Relaxed surfaces of CaAgBi (Pnma)

Miller indices refer to the conventional cell with roughly a = 7.8 Å, b = 4.6 Å, c = 8.6 Å. A slab's termination, or an adsorbate's site, needn't be the most stable one. Unless it was free, the lattice is the bulk crystal's, which may come from another functional.

A (210) slab (16 Ag, 16 Bi and 16 Ca atoms), relaxed in r2SCAN+rVV10:
48
Lattice="8.6442 0 0 0 12.1253 0 0 0 25.4725" pbc="T T F"
Bi 5.391 0.395 7.256
Bi 7.575 6.458 7.256
Ca 6.897 3.287 7.76
Ca 6.069 9.35 7.76
Ag 5.056 6.038 8.526
Ag 7.91 12.101 8.526
Bi 1.079 2.147 8.725
Bi 3.244 8.21 8.725
Ag 3.91 2.288 8.752
Ca 1.616 5.345 8.833
Ag 0.412 8.35 8.752
Ca 2.707 11.408 8.833
Bi 5.314 3.964 10.563
Bi 7.652 10.027 10.563
Ca 5.939 0.74 10.696
Ca 7.027 6.803 10.696
Ag 8.156 3.224 11.01
Ag 4.81 9.287 11.01
Ag 0.524 0.389 11.2
Ag 3.798 6.452 11.2
Ca 2.593 2.763 11.805
Ca 1.729 8.826 11.805
Bi 1.038 5.609 12.011
Bi 3.284 11.672 12.011
Bi 7.606 1.468 13.462
Bi 5.361 7.531 13.462
Ca 6.051 4.314 13.667
Ca 6.915 10.377 13.667
Ag 4.846 0.626 14.273
Ag 8.12 6.689 14.273
Ag 0.488 3.853 14.462
Ag 3.834 9.916 14.462
Ca 1.617 0.274 14.776
Ca 2.705 6.337 14.776
Bi 3.33 3.113 14.909
Bi 0.992 9.176 14.909
Ca 7.029 1.733 16.639
Ca 5.938 7.795 16.639
Ag 4.734 4.79 16.72
Bi 7.566 4.93 16.747
Ag 8.232 10.852 16.72
Bi 5.401 10.993 16.747
Ag 3.588 1.039 16.946
Ag 0.734 7.102 16.946
Ca 1.747 3.79 17.712
Ca 2.575 9.853 17.712
Bi 1.069 0.619 18.217
Bi 3.253 6.682 18.217

A (101) slab (8 Ag, 8 Bi and 8 Ca atoms), relaxed in r2SCAN+rVV10 with the first 10 atoms held:
24
Lattice="4.6318 0 0 0 11.6588 0 0 0 25.0908" pbc="T T F"
Bi 3.474 8.478 10.417
Ag 1.158 6.691 10.731
Ca 3.474 4.315 11.253
Ca 1.158 10.43 11.569
Bi 3.474 1.142 11.78
Bi 1.158 5.267 13.311
Ca 3.474 7.638 13.521
Ca 1.158 2.094 13.837
Ag 3.474 11.377 14.36
Bi 1.158 9.59 14.673
Bi 1.158 11.626 7.453
Ca 3.474 2.286 7.785
Ca 1.158 8.582 8.181
Bi 1.158 4.412 8.638
Ag 3.474 6.101 8.807
Ag 3.474 11.183 9.207
Ag 1.158 1.591 9.957
Ag 3.474 4.818 15.133
Ag 1.158 6.885 15.883
Ag 1.158 0.308 16.284
Bi 3.474 1.997 16.453
Ca 3.474 9.486 16.91
Ca 1.158 4.123 17.306
Bi 3.474 6.442 17.638

A (100) slab (8 Ag, 8 Bi and 8 Ca atoms), relaxed in r2SCAN+rVV10:
24
Lattice="4.6318 0 0 0 8.6442 0 0 0 30.2409" pbc="T T F"
Ca 1.158 1.672 7.801
Bi 3.474 3.244 9.047
Ag 1.158 4.864 9.101
Bi 1.158 7.663 9.193
Ag 3.474 0.516 10.251
Ca 3.474 6.074 10.942
Ca 1.158 2.572 11.479
Ag 1.158 8.137 12.152
Bi 1.158 5.334 13.103
Bi 3.474 1.034 13.223
Ag 3.474 3.818 14.173
Ca 3.474 6.953 14.87
Ca 1.158 1.691 15.371
Ag 1.158 4.826 16.068
Bi 1.158 7.61 17.018
Bi 3.474 3.31 17.138
Ag 3.474 0.507 18.089
Ca 3.474 6.072 18.762
Ca 1.158 2.571 19.299
Ag 1.158 8.128 19.99
Bi 3.474 0.981 21.048
Ag 3.474 3.78 21.14
Bi 1.158 5.4 21.194
Ca 3.474 6.972 22.44
